Relaxed crystal structures

CaMg3Te4 (R-3m), relaxed in r2SCAN:
{"group": "R-3m", "cell": {"a": 4.279, "c": 42.067}, "sites": [["Ca", "3a", 0, 0, 0], ["Mg", "3b", 0, 0, 0.5], ["Mg", "6c", 0, 0, 0.4189], ["Te", "6c", 0, 0, 0.287], ["Te", "6c", 0, 0, 0.1263]]}

CsMg4As3 (P4/mmm), relaxed in r2SCAN:
{"group": "P4/mmm", "cell": {"a": 4.476, "c": 10.815}, "sites": [["Cs", "1a", 0, 0, 0], ["As", "1b", 0, 0, 0.5], ["As", "2h", 0.5, 0.5, 0.2215], ["Mg", "4i", 0, 0.5, 0.3447]]}

Cs2Mg8SbAs5 (P4/mmm), relaxed in r2SCAN:
{"group": "P4/mmm", "cell": {"a": 6.397, "c": 10.959}, "sites": [["Cs", "1a", 0, 0, 0], ["Cs", "1c", 0.5, 0.5, 0], ["Sb", "1b", 0, 0, 0.5], ["As", "1d", 0.5, 0.5, 0.5], ["As", "4i", 0, 0.5, 0.2187], ["Mg", "8r", 0.2545, 0.2545, 0.3394]]}

Cs8Mg32Sb3As21 (P4/mmm), relaxed in r2SCAN:
{"group": "P4/mmm", "cell": {"a": 12.755, "c": 10.924}, "sites": [["Cs", "1a", 0, 0, 0], ["Cs", "1c", 0.5, 0.5, 0], ["Cs", "2f", 0, 0.5, 0], ["Cs", "4j", 0.2483, 0.2483, 0], ["As", "1b", 0, 0, 0.5], ["Sb", "1d", 0.5, 0.5, 0.5], ["Sb", "2e", 0, 0.5, 0.5], ["As", "4k", 0.2495, 0.2495, 0.5], ["As", "8s", 0.2471, 0, 0.2211], ["As", "8t", 0.2494, 0.5, 0.2173], ["Mg", "8r", 0.124, 0.124, 0.3461], ["Mg", "8r", 0.3726, 0.3726, 0.3379], ["Mg", "16u", 0.1273, 0.3719, 0.3392]]}

Cs8Mg32Sb3As21 (P4mm), relaxed in r2SCAN:
{"group": "P4mm", "cell": {"a": 12.747, "c": 10.932}, "sites": [["Cs", "4e", 0.2507, 0, 0], ["Cs", "4f", 0.2551, 0.5, 0.9964], ["As", "4e", 0.25, 0, 0.5004], ["As", "4f", 0.2503, 0.5, 0.5001], ["As", "1a", 0, 0, 0.2237], ["As", "1b", 0.5, 0.5, 0.2238], ["Sb", "2c", 0.5, 0, 0.2046], ["As", "4d", 0.25, 0.25, 0.2247], ["Sb", "1a", 0, 0, 0.7945], ["As", "1b", 0.5, 0.5, 0.7744], ["As", "2c", 0.5, 0, 0.7759], ["As", "4d", 0.2516, 0.2516, 0.7751], ["Mg", "4d", 0.1246, 0.1246, 0.3444], ["Mg", "4d", 0.3751, 0.3751, 0.3448], ["Mg", "8g", 0.1275, 0.3725, 0.3487], ["Mg", "4d", 0.1282, 0.1282, 0.6516], ["Mg", "4d", 0.3755, 0.3755, 0.6531], ["Mg", "8g", 0.1252, 0.3757, 0.6552]]}
